Relaxed surfaces of PdF2 (Pa-3)

Miller indices refer to the conventional cell with roughly a = 5.4 Å. A slab's termination, or an adsorbate's site, needn't be the most stable one. Unless it was free, the lattice is the bulk crystal's, which may come from another functional.

A (100) slab (16 F and 8 Pd atoms), relaxed in r2SCAN with the first 12 atoms held:
24
Lattice="5.2957 0 0 0 5.4251 0 0 0 23.8151" pbc="T T F"
F 0.818 3.587 9.776
F 3.466 4.55 9.776
Pd 0 0 10.59
Pd 2.648 2.713 10.59
F 1.83 0.875 11.403
F 4.478 1.838 11.403
F 1.83 3.587 12.412
F 4.478 4.55 12.412
Pd 2.648 0 13.225
Pd 0 2.713 13.225
F 0.818 0.875 14.039
F 3.466 1.838 14.039
F 1.022 3.8 7.114
F 3.674 4.298 7.114
Pd 4.787 2.758 7.855
Pd 2.141 5.345 7.861
F 0.551 1.012 8.541
F 3.2 1.684 8.541
F 0.552 3.741 15.274
F 3.199 4.414 15.274
Pd 4.789 0.08 15.954
Pd 2.139 2.667 15.96
F 1.027 1.127 16.701
F 3.67 1.625 16.701

A (100) slab with CO added as an adsorbate (1 C, 16 F, 1 O and 8 Pd atoms), relaxed in r2SCAN with the first 16 atoms held:
26
Lattice="5.2957 0 0 0 5.4251 0 0 0 23.8151" pbc="T T F"
F 1.022 3.8 5.864
F 3.674 4.298 5.864
Pd 4.787 2.758 6.605
Pd 2.141 5.345 6.611
F 0.551 1.012 7.291
F 3.2 1.684 7.291
F 0.818 3.587 8.526
F 3.466 4.55 8.526
Pd 0 0 9.34
Pd 2.648 2.713 9.34
F 1.83 0.875 10.153
F 4.478 1.838 10.153
F 1.83 3.587 11.162
F 4.478 4.55 11.162
Pd 2.648 0 11.975
Pd 0 2.713 11.975
F 3.528 1.79 12.734
F 0.771 0.803 12.849
F 0.825 3.631 13.723
F 3.506 4.757 13.957
Pd 5.186 0.457 14.664
Pd 2.441 3.136 14.752
F 1.489 1.464 15.417
F 3.953 2.774 15.858
C 4.471 0.291 16.348
O 4.044 0.177 17.387

A (100) slab (16 F and 8 Pd atoms), relaxed in r2SCAN with the first 16 atoms held:
24
Lattice="5.2957 0 0 0 5.4251 0 0 0 23.8151" pbc="T T F"
F 1.022 3.8 5.864
F 3.674 4.298 5.864
Pd 4.787 2.758 6.605
Pd 2.141 5.345 6.611
F 0.551 1.012 7.291
F 3.2 1.684 7.291
F 0.818 3.587 8.526
F 3.466 4.55 8.526
Pd 0 0 9.34
Pd 2.648 2.713 9.34
F 1.83 0.875 10.153
F 4.478 1.838 10.153
F 1.83 3.587 11.162
F 4.478 4.55 11.162
Pd 2.648 0 11.975
Pd 0 2.713 11.975
F 0.88 0.916 12.7
F 3.538 1.787 12.699
F 0.643 3.776 14.004
F 3.292 4.418 14.011
Pd 4.905 0.099 14.655
Pd 2.252 2.706 14.663
F 1.181 1.141 15.362
F 3.823 1.675 15.367

A (100) slab (16 F and 8 Pd atoms), relaxed in HSE06+D4 with the first 16 atoms held:
24
Lattice="5.2957 0 0 0 5.4251 0 0 0 23.8151" pbc="T T F"
F 1.022 3.8 5.864
F 3.674 4.298 5.864
Pd 4.787 2.758 6.605
Pd 2.141 5.345 6.611
F 0.551 1.012 7.291
F 3.2 1.684 7.291
F 0.818 3.587 8.526
F 3.466 4.55 8.526
Pd 0 0 9.34
Pd 2.648 2.713 9.34
F 1.83 0.875 10.153
F 4.478 1.838 10.153
F 1.83 3.587 11.162
F 4.478 4.55 11.162
Pd 2.648 0 11.975
Pd 0 2.713 11.975
F 0.904 0.933 12.714
F 3.556 1.773 12.712
F 0.634 3.743 14.093
F 3.284 4.405 14.09
Pd 4.877 0.065 14.716
Pd 2.226 2.677 14.723
F 1.134 1.106 15.401
F 3.782 1.643 15.399

A (100) slab with CO added as an adsorbate (1 C, 16 F, 1 O and 8 Pd atoms), relaxed in HSE06+D4 with the first 16 atoms held:
26
Lattice="5.2957 0 0 0 5.4251 0 0 0 23.8151" pbc="T T F"
F 1.022 3.8 5.864
F 3.674 4.298 5.864
Pd 4.787 2.758 6.605
Pd 2.141 5.345 6.611
F 0.551 1.012 7.291
F 3.2 1.684 7.291
F 0.818 3.587 8.526
F 3.466 4.55 8.526
Pd 0 0 9.34
Pd 2.648 2.713 9.34
F 1.83 0.875 10.153
F 4.478 1.838 10.153
F 1.83 3.587 11.162
F 4.478 4.55 11.162
Pd 2.648 0 11.975
Pd 0 2.713 11.975
F 3.529 1.787 12.72
F 0.757 0.789 12.861
F 0.84 3.606 13.726
F 3.516 4.768 13.979
Pd 5.172 0.46 14.654
Pd 2.425 3.131 14.783
F 1.434 1.444 15.426
F 3.905 2.763 15.909
C 4.444 0.302 16.352
O 4.029 0.187 17.384
